Relaxed structures: Pna21 ZnSiN2(010) on F-43m ZnS(110)

3 cells of ZnSiN2(010) on 4 of ZnS(110), with [100] along [001]; the film is strained by +2.7% and +0.9% in the plane and −1.1% along its normal. The learned potential PET-MAD placed the film on the substrate, for up to three pairs of terminations. DFT then relaxed up to 6 Å on each side of the interface, with the rest of the substrate held and the rest of the film rigid, and the same atoms of each slab alone.

The interface (72 N, 40 S, 36 Si and 76 Zn atoms), relaxed in r2SCAN+rVV10:
224
Lattice="0 5.3705 0 -15.19 0 0 0 0 50.4" pbc="T T F"
S -11.394 4.121 7.114
S -7.597 4.121 7.114
S -3.799 4.121 7.114
S -0.002 4.121 7.114
Zn -13.294 3.067 7.679
Zn -9.497 3.067 7.679
Zn -5.699 3.067 7.679
Zn -1.902 3.067 7.679
Zn -15.188 5.366 9.054
Zn -11.391 5.366 9.054
Zn -7.593 5.366 9.054
Zn -3.796 5.366 9.054
S -13.29 1.343 9.155
S -9.493 1.343 9.155
S -5.695 1.343 9.155
S -1.898 1.343 9.155
S -11.391 4.047 11.012
S -7.594 4.047 11.012
S -3.796 4.047 11.012
S 0.001 4.047 11.012
Zn -13.29 2.696 11.062
Zn -9.493 2.696 11.062
Zn -5.695 2.696 11.062
Zn -1.898 2.696 11.062
Zn -11.393 0 12.932
Zn -7.595 0 12.932
Zn -3.798 0 12.932
Zn 0 0 12.932
S -13.291 1.343 12.932
S -9.494 1.343 12.932
S -5.696 1.343 12.932
S -1.899 1.343 12.932
Zn -13.291 2.685 14.831
Zn -9.494 2.685 14.831
Zn -5.696 2.685 14.831
Zn -1.899 2.685 14.831
S -11.393 4.028 14.831
S -7.595 4.028 14.831
S -3.798 4.028 14.831
S 0 4.028 14.831
Zn -11.393 0 16.73
Zn -7.595 0 16.73
Zn -3.798 0 16.73
Zn 0 0 16.73
S -13.291 1.343 16.73
S -9.494 1.343 16.73
S -5.696 1.343 16.73
S -1.899 1.343 16.73
Zn -13.291 2.685 18.628
Zn -9.494 2.685 18.628
Zn -5.696 2.685 18.628
Zn -1.899 2.685 18.628
S -11.393 4.028 18.628
S -7.595 4.028 18.628
S -3.798 4.028 18.628
S 0 4.028 18.628
Zn -11.337 0.062 20.481
Zn -3.86 0.058 20.467
S -5.742 1.338 20.524
S -1.888 1.322 20.503
S -13.29 1.358 20.533
S -9.455 1.35 20.525
Zn -15.175 5.367 20.544
Zn -7.598 5.276 20.602
Zn -13.278 2.945 22.19
Zn -1.856 2.896 22.157
S -3.816 4.025 22.287
S -7.598 3.821 22.45
S -11.367 4.142 22.388
Zn -5.643 2.536 22.546
Zn -9.587 2.593 22.516
S -15.188 4.192 22.576
Zn -3.387 5.27 24.133
Zn -7.609 5.323 24.209
Zn -11.792 0.007 24.328
S -5.546 0.962 24.259
S -9.629 1.107 24.291
S -2.155 1.859 24.289
S -13.014 1.992 24.373
Zn -15.174 2.345 24.591
N -12.823 4.737 25.945
N -2.869 4.663 25.949
N -7.864 4.702 26.083
Si -12.322 3.137 26.24
Si -2.252 3.126 26.196
Zn -9.806 4.874 26.221
Zn -4.854 4.923 26.226
Zn -14.724 4.865 26.296
N -10.665 3.079 26.426
N -0.5 3.093 26.377
N -5.592 3.09 26.462
Si -7.225 3.261 26.537
N -13.174 2.334 27.524
N -3.018 2.289 27.497
Zn -12.347 0.442 27.628
Zn -2.279 0.392 27.555
N -8.117 2.294 27.588
Zn -7.305 0.464 27.673
Si -14.906 2.29 27.721
Si -9.879 2.291 27.712
Si -4.767 2.285 27.724
N -0.216 0.595 27.838
N -10.337 0.602 27.892
N -5.272 0.611 27.907
N -10.303 3.271 29.128
N -5.213 3.265 29.136
N -0.189 3.271 29.096
Zn -12.359 3.133 29.249
Zn -2.252 3.117 29.241
Si -14.9 4.968 29.241
Zn -7.286 3.129 29.326
Si -9.836 4.967 29.255
Si -4.758 4.967 29.259
N -13.153 5.047 29.38
N -8.08 5.031 29.404
N -3.006 5.038 29.374
N -10.618 0.291 30.645
N -5.546 0.288 30.648
N -0.487 0.292 30.625
Si -12.367 0.363 30.782
Si -7.295 0.358 30.792
Si -2.236 0.357 30.776
Zn -14.893 2.197 30.788
Zn -9.836 2.193 30.788
Zn -4.756 2.188 30.801
N -12.847 2.057 30.947
N -2.708 2.052 30.946
N -7.781 2.046 30.962
N -12.847 4.74 32.164
N -7.783 4.74 32.164
N -2.72 4.74 32.164
Si -12.361 3.047 32.325
Si -7.298 3.047 32.325
Si -2.234 3.047 32.325
Zn -14.903 4.881 32.338
Zn -9.84 4.881 32.338
Zn -4.777 4.881 32.338
N -10.609 2.969 32.485
N -5.546 2.969 32.485
N -0.482 2.969 32.485
N -13.142 2.354 33.718
N -8.079 2.354 33.718
N -3.015 2.354 33.718
Zn -12.373 0.441 33.865
Zn -7.31 0.441 33.865
Zn -2.247 0.441 33.865
Si -14.893 2.275 33.877
Si -9.83 2.275 33.877
Si -4.766 2.275 33.877
N -10.314 0.582 34.04
N -5.251 0.582 34.04
N -0.187 0.582 34.04
N -10.316 3.267 35.252
N -5.252 3.267 35.252
N -0.189 3.267 35.252
Zn -12.373 3.126 35.427
Zn -7.31 3.126 35.427
Zn -2.247 3.126 35.427
Si -14.893 4.96 35.415
Si -9.83 4.96 35.415
Si -4.767 4.96 35.415
N -13.142 5.039 35.574
N -8.079 5.039 35.574
N -3.015 5.039 35.574
N -10.611 0.283 36.806
N -5.547 0.283 36.806
N -0.484 0.283 36.806
Si -12.362 0.362 36.966
Si -7.298 0.362 36.966
Si -2.235 0.362 36.966
Zn -14.904 2.195 36.953
Zn -9.841 2.195 36.953
Zn -4.777 2.195 36.953
N -12.847 2.054 37.129
N -7.783 2.054 37.129
N -2.72 2.054 37.129
N -12.847 4.74 38.341
N -7.783 4.74 38.341
N -2.72 4.74 38.341
Si -12.363 3.046 38.507
Si -7.3 3.046 38.507
Si -2.236 3.046 38.507
Zn -14.901 4.878 38.506
Zn -9.838 4.878 38.506
Zn -4.775 4.878 38.506
N -10.613 2.973 38.656
N -5.55 2.973 38.656
N -0.486 2.973 38.656
N -13.143 2.362 39.903
N -8.08 2.362 39.903
N -3.016 2.362 39.903
Zn -12.371 0.453 39.991
Zn -7.308 0.453 39.991
Zn -2.245 0.453 39.991
Si -14.892 2.283 40.046
Si -9.829 2.283 40.046
Si -4.766 2.283 40.046
N -10.307 0.58 40.192
N -5.244 0.58 40.192
N -0.18 0.58 40.192
N -10.323 3.275 41.427
N -5.259 3.275 41.427
N -0.196 3.275 41.427
Si -14.919 4.959 41.597
Si -9.856 4.959 41.597
Si -4.793 4.959 41.597
Zn -12.362 3.177 41.686
Zn -7.299 3.177 41.686
Zn -2.235 3.177 41.686
N -13.169 5.022 41.766
N -8.105 5.022 41.766
N -3.042 5.022 41.766
Si -12.289 0.676 42.809
Si -7.226 0.676 42.809
Si -2.163 0.676 42.809
N -10.66 0.337 42.926
N -5.597 0.337 42.926
N -0.533 0.337 42.926
Zn -14.786 2.087 43.019
Zn -9.723 2.087 43.019
Zn -4.66 2.087 43.019
N -12.905 2.117 43.302
N -7.841 2.117 43.302
N -2.778 2.117 43.302

The strained slab of Pna21 ZnSiN2(010) alone (72 N, 36 Si and 36 Zn atoms), relaxed in r2SCAN+rVV10:
144
Lattice="0 5.3705 0 -15.19 0 0 0 0 30.72" pbc="T T F"
N -12.898 4.806 6.706
N -7.835 4.806 6.706
N -2.772 4.806 6.706
Zn -14.784 4.78 6.988
Zn -9.721 4.78 6.989
Zn -4.658 4.78 6.988
N -10.659 3.023 7.076
N -5.596 3.023 7.076
N -0.532 3.023 7.076
Si -12.289 3.358 7.182
Si -7.226 3.358 7.182
Si -2.163 3.358 7.182
N -13.17 2.334 8.233
N -8.107 2.334 8.233
N -3.043 2.334 8.233
Zn -12.36 0.489 8.323
Zn -7.296 0.49 8.323
Zn -2.233 0.489 8.323
Si -14.922 2.271 8.403
Si -9.859 2.271 8.403
Si -4.795 2.271 8.403
N -10.326 0.587 8.577
N -5.262 0.587 8.577
N -0.199 0.587 8.577
N -10.306 3.265 9.809
N -5.243 3.265 9.809
N -0.18 3.265 9.809
Zn -12.37 3.136 10.008
Zn -7.306 3.136 10.008
Zn -2.243 3.136 10.008
Si -14.894 4.966 9.958
Si -9.831 4.966 9.958
Si -4.767 4.966 9.958
N -13.146 5.044 10.106
N -8.083 5.044 10.106
N -3.019 5.044 10.106
N -10.617 0.288 11.348
N -5.553 0.288 11.348
N -0.49 0.288 11.348
Si -12.365 0.36 11.497
Si -7.302 0.36 11.497
Si -2.239 0.36 11.497
Zn -14.899 2.194 11.496
Zn -9.836 2.194 11.496
Zn -4.772 2.193 11.497
N -12.846 2.054 11.667
N -7.783 2.054 11.667
N -2.72 2.054 11.667
N -12.848 4.742 12.877
N -7.784 4.742 12.877
N -2.721 4.742 12.877
Si -12.362 3.049 13.039
Si -7.299 3.049 13.039
Si -2.235 3.049 13.039
Zn -14.904 4.883 13.052
Zn -9.841 4.883 13.052
Zn -4.778 4.883 13.052
N -10.61 2.971 13.198
N -5.547 2.971 13.198
N -0.483 2.971 13.198
N -13.143 2.356 14.431
N -8.08 2.356 14.431
N -3.016 2.356 14.431
Zn -12.374 0.443 14.579
Zn -7.311 0.443 14.579
Zn -2.248 0.443 14.579
Si -14.894 2.277 14.591
Si -9.831 2.277 14.591
Si -4.768 2.277 14.591
N -10.315 0.584 14.754
N -5.252 0.584 14.754
N -0.189 0.584 14.754
N -10.317 3.269 15.966
N -5.253 3.269 15.966
N -0.19 3.269 15.966
Zn -12.374 3.128 16.141
Zn -7.311 3.128 16.141
Zn -2.248 3.128 16.141
Si -14.894 4.962 16.128
Si -9.831 4.962 16.128
Si -4.768 4.962 16.128
N -13.143 5.041 16.288
N -8.08 5.041 16.288
N -3.017 5.041 16.288
N -10.612 0.286 17.52
N -5.548 0.286 17.52
N -0.485 0.286 17.52
Si -12.363 0.364 17.68
Si -7.3 0.364 17.68
Si -2.236 0.364 17.68
Zn -14.905 2.197 17.667
Zn -9.842 2.197 17.667
Zn -4.778 2.197 17.667
N -12.848 2.057 17.843
N -7.785 2.057 17.843
N -2.721 2.057 17.843
N -12.848 4.742 19.055
N -7.784 4.742 19.055
N -2.721 4.742 19.055
Si -12.364 3.048 19.221
Si -7.301 3.048 19.221
Si -2.237 3.048 19.221
Zn -14.902 4.881 19.22
Zn -9.839 4.881 19.22
Zn -4.776 4.881 19.22
N -10.614 2.975 19.369
N -5.551 2.975 19.369
N -0.487 2.975 19.369
N -13.144 2.365 20.616
N -8.081 2.365 20.616
N -3.018 2.365 20.616
Zn -12.373 0.455 20.705
Zn -7.309 0.455 20.705
Zn -2.246 0.455 20.705
Si -14.893 2.285 20.759
Si -9.83 2.285 20.759
Si -4.767 2.285 20.759
N -10.308 0.582 20.905
N -5.245 0.582 20.905
N -0.181 0.582 20.905
N -10.324 3.277 22.141
N -5.261 3.277 22.141
N -0.197 3.277 22.141
Si -14.921 4.961 22.31
Si -9.857 4.961 22.31
Si -4.794 4.961 22.31
Zn -12.363 3.179 22.4
Zn -7.3 3.179 22.4
Zn -2.236 3.179 22.4
N -13.17 5.024 22.48
N -8.107 5.024 22.48
N -3.043 5.024 22.48
Si -12.29 0.678 23.523
Si -7.227 0.678 23.523
Si -2.164 0.678 23.523
N -10.661 0.34 23.639
N -5.598 0.34 23.639
N -0.534 0.34 23.639
Zn -14.787 2.089 23.733
Zn -9.724 2.089 23.733
Zn -4.661 2.089 23.733
N -12.906 2.119 24.015
N -7.843 2.119 24.015
N -2.779 2.119 24.015

The interface (72 N, 40 S, 36 Si and 76 Zn atoms), relaxed in r2SCAN+rVV10:
224
Lattice="0 5.3705 0 -15.19 0 0 0 0 50.4" pbc="T T F"
S -11.394 4.121 7.085
S -7.597 4.121 7.085
S -3.799 4.121 7.085
S -0.002 4.121 7.085
Zn -13.294 3.067 7.65
Zn -9.497 3.067 7.65
Zn -5.699 3.067 7.65
Zn -1.902 3.067 7.65
Zn -15.188 5.366 9.025
Zn -11.391 5.366 9.025
Zn -7.593 5.366 9.025
Zn -3.796 5.366 9.025
S -13.29 1.343 9.127
S -9.493 1.343 9.127
S -5.695 1.343 9.127
S -1.898 1.343 9.127
Zn -13.29 2.696 11.033
Zn -9.493 2.696 11.033
Zn -5.695 2.696 11.033
Zn -1.898 2.696 11.033
S -11.391 4.047 10.984
S -7.594 4.047 10.984
S -3.796 4.047 10.984
S 0.001 4.047 10.984
Zn -11.393 0 12.904
Zn -7.595 0 12.904
Zn -3.798 0 12.904
Zn 0 0 12.904
S -13.291 1.343 12.904
S -9.494 1.343 12.904
S -5.696 1.343 12.904
S -1.899 1.343 12.904
Zn -13.291 2.685 14.802
Zn -9.494 2.685 14.802
Zn -5.696 2.685 14.802
Zn -1.899 2.685 14.802
S -11.393 4.028 14.802
S -7.595 4.028 14.802
S -3.798 4.028 14.802
S 0 4.028 14.802
Zn -11.393 0 16.701
Zn -7.595 0 16.701
Zn -3.798 0 16.701
Zn 0 0 16.701
S -13.291 1.343 16.701
S -9.494 1.343 16.701
S -5.696 1.343 16.701
S -1.899 1.343 16.701
Zn -13.291 2.685 18.6
Zn -9.494 2.685 18.6
Zn -5.696 2.685 18.6
Zn -1.899 2.685 18.6
S -11.393 4.028 18.6
S -7.595 4.028 18.6
S -3.798 4.028 18.6
S 0 4.028 18.6
Zn -0.009 0.077 20.414
Zn -3.818 0.029 20.483
S -13.268 1.33 20.457
S -9.477 1.313 20.536
S -5.721 1.317 20.48
S -1.911 1.4 20.499
Zn -11.345 5.338 20.524
Zn -7.611 5.285 20.567
Zn -13.28 2.773 22.249
Zn -1.917 2.932 22.257
Zn -5.637 2.594 22.424
S -7.61 3.81 22.396
S -11.356 3.948 22.389
S -3.841 4.14 22.431
S -15.149 4.196 22.369
Zn -9.529 2.462 22.589
Zn -15.105 0.603 23.806
S -13.184 1.667 24.238
S -1.827 1.695 24.171
Zn -7.389 5.179 24.221
Zn -3.511 0.174 24.291
S -5.685 1.29 24.307
Zn -11.781 5.232 24.293
S -9.618 0.719 24.38
N -12.607 4.641 26.024
N -2.652 4.739 26.003
Zn -1.751 2.959 26.139
N -7.552 4.554 26.083
Zn -11.852 2.807 26.164
Zn -6.718 2.783 26.16
Si -9.227 4.645 26.289
N -9.929 3.102 26.412
N -4.804 2.995 26.549
N -14.984 3.065 26.484
Si -14.187 4.515 26.505
Si -4.158 4.498 26.643
N -14.915 0.332 27.484
N -9.823 0.348 27.527
Zn -1.749 0.195 27.62
Zn -6.858 0.123 27.685
Zn -11.823 0.153 27.679
N -4.816 0.308 27.655
Si -14.414 2.002 27.718
Si -9.35 2.047 27.67
Si -4.278 1.973 27.804
N -12.672 2.029 27.875
N -7.6 2.033 27.866
N -2.526 2.056 27.883
N -10.13 2.666 29.124
N -15.187 2.633 29.157
N -5.071 2.639 29.208
Si -11.874 2.735 29.265
Si -6.832 2.726 29.277
Si -1.748 2.738 29.28
Zn -14.42 4.533 29.323
Zn -9.361 4.584 29.253
N -12.375 4.435 29.414
N -7.31 4.421 29.435
N -2.229 4.441 29.411
Zn -4.296 4.524 29.372
N -12.366 1.743 30.645
N -7.322 1.735 30.652
N -2.243 1.745 30.655
Si -11.887 0.049 30.805
Si -6.84 0.046 30.806
Si -1.765 0.053 30.804
Zn -14.41 1.871 30.845
Zn -9.367 1.882 30.816
Zn -4.296 1.863 30.869
N -10.143 5.337 30.967
N -5.089 5.343 30.99
N -0.015 5.339 30.97
N -12.672 4.725 32.204
N -7.609 4.725 32.204
N -2.545 4.725 32.204
Zn -11.903 2.811 32.351
Zn -6.84 2.811 32.351
Zn -1.776 2.811 32.351
Si -14.423 4.646 32.364
Si -9.36 4.646 32.364
Si -4.296 4.646 32.364
N -14.907 2.952 32.526
N -9.844 2.952 32.526
N -4.781 2.952 32.526
N -14.909 0.267 33.738
N -9.846 0.267 33.738
N -4.782 0.267 33.738
Zn -11.903 0.126 33.914
Zn -6.84 0.126 33.914
Zn -1.776 0.126 33.914
Si -14.423 1.96 33.901
Si -9.36 1.96 33.901
Si -4.297 1.96 33.901
N -12.672 2.039 34.06
N -7.609 2.039 34.06
N -2.545 2.039 34.06
N -10.14 2.654 35.292
N -5.077 2.654 35.292
N -0.014 2.654 35.292
Zn -14.434 4.565 35.44
Zn -9.37 4.565 35.44
Zn -4.307 4.565 35.44
Si -11.892 2.732 35.452
Si -6.828 2.732 35.452
Si -1.765 2.732 35.452
N -12.377 4.425 35.615
N -7.313 4.425 35.615
N -2.25 4.425 35.615
N -12.377 1.739 36.827
N -7.313 1.739 36.827
N -2.25 1.739 36.827
Si -11.891 0.047 36.989
Si -6.827 0.047 36.989
Si -1.764 0.047 36.989
Zn -14.433 1.881 37.002
Zn -9.37 1.881 37.002
Zn -4.306 1.881 37.002
N -10.139 5.339 37.148
N -5.075 5.339 37.148
N -0.012 5.339 37.148
N -12.672 4.725 38.381
N -7.609 4.725 38.381
N -2.545 4.725 38.381
Zn -11.893 2.817 38.515
Zn -6.83 2.817 38.515
Zn -1.767 2.817 38.515
Si -14.423 4.647 38.544
Si -9.36 4.647 38.544
Si -4.296 4.647 38.544
N -14.902 2.953 38.694
N -9.838 2.953 38.694
N -4.775 2.953 38.694
N -14.899 0.263 39.922
N -9.836 0.263 39.922
N -4.772 0.263 39.922
Zn -11.89 0.152 40.042
Zn -6.826 0.152 40.042
Zn -1.763 0.152 40.042
Si -14.415 1.96 40.063
Si -9.352 1.96 40.063
Si -4.289 1.96 40.063
N -12.663 2.062 40.218
N -7.6 2.062 40.218
N -2.536 2.062 40.218
N -10.131 2.643 41.469
N -5.068 2.643 41.469
N -0.004 2.643 41.469
Si -11.877 2.73 41.641
Si -6.814 2.73 41.641
Si -1.75 2.73 41.641
Zn -14.412 4.501 41.709
Zn -9.348 4.501 41.709
Zn -4.285 4.501 41.709
N -12.391 4.408 41.818
N -7.328 4.408 41.818
N -2.265 4.408 41.818
Si -11.668 0.203 42.85
Si -6.604 0.203 42.85
Si -1.541 0.203 42.85
Zn -14.313 1.615 43.02
Zn -9.249 1.615 43.02
Zn -4.186 1.615 43.02
N -12.396 1.722 42.953
N -7.333 1.722 42.953
N -2.269 1.722 42.953
N -10.127 5.327 43.331
N -5.064 5.327 43.331
N -0.001 5.327 43.331

The strained slab of Pna21 ZnSiN2(010) alone (72 N, 36 Si and 36 Zn atoms), relaxed in r2SCAN+rVV10:
144
Lattice="0 5.3705 0 -15.19 0 0 0 0 30.72" pbc="T T F"
N -12.652 4.738 6.706
N -7.588 4.738 6.706
N -2.525 4.738 6.706
Zn -11.792 3.063 7.008
Zn -6.728 3.063 7.008
Zn -1.665 3.063 7.008
N -14.928 2.983 7.086
N -9.864 2.983 7.086
N -4.801 2.983 7.085
Si -14.2 4.501 7.168
Si -9.137 4.501 7.168
Si -4.073 4.501 7.168
N -14.923 0.291 8.213
N -9.86 0.291 8.213
N -4.796 0.291 8.213
Zn -11.879 0.196 8.324
Zn -6.816 0.196 8.324
Zn -1.753 0.196 8.324
Si -14.412 1.968 8.391
Si -9.349 1.968 8.391
Si -4.286 1.968 8.391
N -12.669 2.052 8.569
N -7.605 2.052 8.569
N -2.542 2.052 8.569
N -10.135 2.633 9.819
N -5.071 2.633 9.819
N -0.008 2.633 9.819
Si -11.886 2.734 9.972
Si -6.823 2.734 9.972
Si -1.76 2.734 9.972
Zn -14.422 4.538 9.991
Zn -9.358 4.538 9.991
Zn -4.295 4.538 9.991
N -12.367 4.43 10.115
N -7.304 4.43 10.115
N -2.241 4.43 10.115
N -12.372 1.739 11.342
N -7.309 1.739 11.342
N -2.246 1.739 11.342
Si -11.892 0.045 11.49
Si -6.829 0.045 11.49
Si -1.765 0.045 11.49
Zn -14.423 1.873 11.517
Zn -9.36 1.873 11.517
Zn -4.297 1.872 11.517
N -10.142 5.337 11.656
N -5.079 5.337 11.656
N -0.015 5.337 11.656
N -12.669 4.724 12.888
N -7.606 4.724 12.888
N -2.543 4.724 12.888
Zn -11.901 2.81 13.035
Zn -6.838 2.81 13.035
Zn -1.774 2.81 13.035
Si -14.421 4.645 13.048
Si -9.357 4.645 13.048
Si -4.294 4.645 13.048
N -14.905 2.951 13.21
N -9.842 2.951 13.21
N -4.778 2.951 13.21
N -14.907 0.266 14.423
N -9.843 0.266 14.423
N -4.78 0.266 14.423
Zn -11.901 0.125 14.598
Zn -6.838 0.125 14.598
Zn -1.774 0.125 14.598
Si -14.421 1.959 14.585
Si -9.357 1.959 14.585
Si -4.294 1.959 14.585
N -12.67 2.038 14.744
N -7.606 2.038 14.744
N -2.543 2.038 14.744
N -10.138 2.653 15.977
N -5.075 2.653 15.977
N -0.011 2.653 15.977
Si -11.889 2.731 16.136
Si -6.826 2.731 16.136
Si -1.763 2.731 16.136
Zn -14.431 4.564 16.124
Zn -9.368 4.564 16.124
Zn -4.305 4.564 16.124
N -12.374 4.424 16.299
N -7.311 4.424 16.299
N -2.248 4.424 16.299
N -12.374 1.738 17.511
N -7.311 1.738 17.511
N -2.247 1.738 17.511
Si -11.888 0.046 17.673
Si -6.825 0.046 17.673
Si -1.762 0.046 17.673
Zn -14.431 1.88 17.686
Zn -9.367 1.88 17.686
Zn -4.304 1.88 17.686
N -10.136 5.338 17.833
N -5.073 5.338 17.833
N -0.01 5.338 17.833
N -12.669 4.724 19.066
N -7.606 4.724 19.066
N -2.543 4.724 19.066
Zn -11.891 2.816 19.199
Zn -6.827 2.816 19.199
Zn -1.764 2.816 19.199
Si -14.421 4.646 19.228
Si -9.357 4.646 19.228
Si -4.294 4.646 19.228
N -14.899 2.952 19.378
N -9.836 2.952 19.378
N -4.773 2.952 19.378
N -14.897 0.261 20.606
N -9.833 0.261 20.606
N -4.77 0.261 20.606
Zn -11.887 0.151 20.726
Zn -6.824 0.151 20.726
Zn -1.761 0.151 20.726
Si -14.413 1.958 20.747
Si -9.35 1.958 20.747
Si -4.286 1.958 20.747
N -12.661 2.061 20.902
N -7.597 2.061 20.902
N -2.534 2.061 20.902
N -10.129 2.642 22.153
N -5.065 2.642 22.153
N -0.002 2.642 22.153
Si -11.874 2.729 22.325
Si -6.811 2.729 22.325
Si -1.748 2.729 22.325
Zn -14.409 4.5 22.393
Zn -9.346 4.5 22.393
Zn -4.282 4.5 22.393
N -12.389 4.407 22.502
N -7.325 4.407 22.502
N -2.262 4.407 22.502
Si -11.665 0.202 23.534
Si -6.602 0.202 23.534
Si -1.539 0.202 23.534
N -12.394 1.721 23.637
N -7.33 1.721 23.637
N -2.267 1.721 23.637
Zn -14.31 1.614 23.704
Zn -9.247 1.614 23.704
Zn -4.184 1.614 23.704
N -15.188 5.326 24.016
N -10.125 5.326 24.016
N -5.062 5.326 24.016
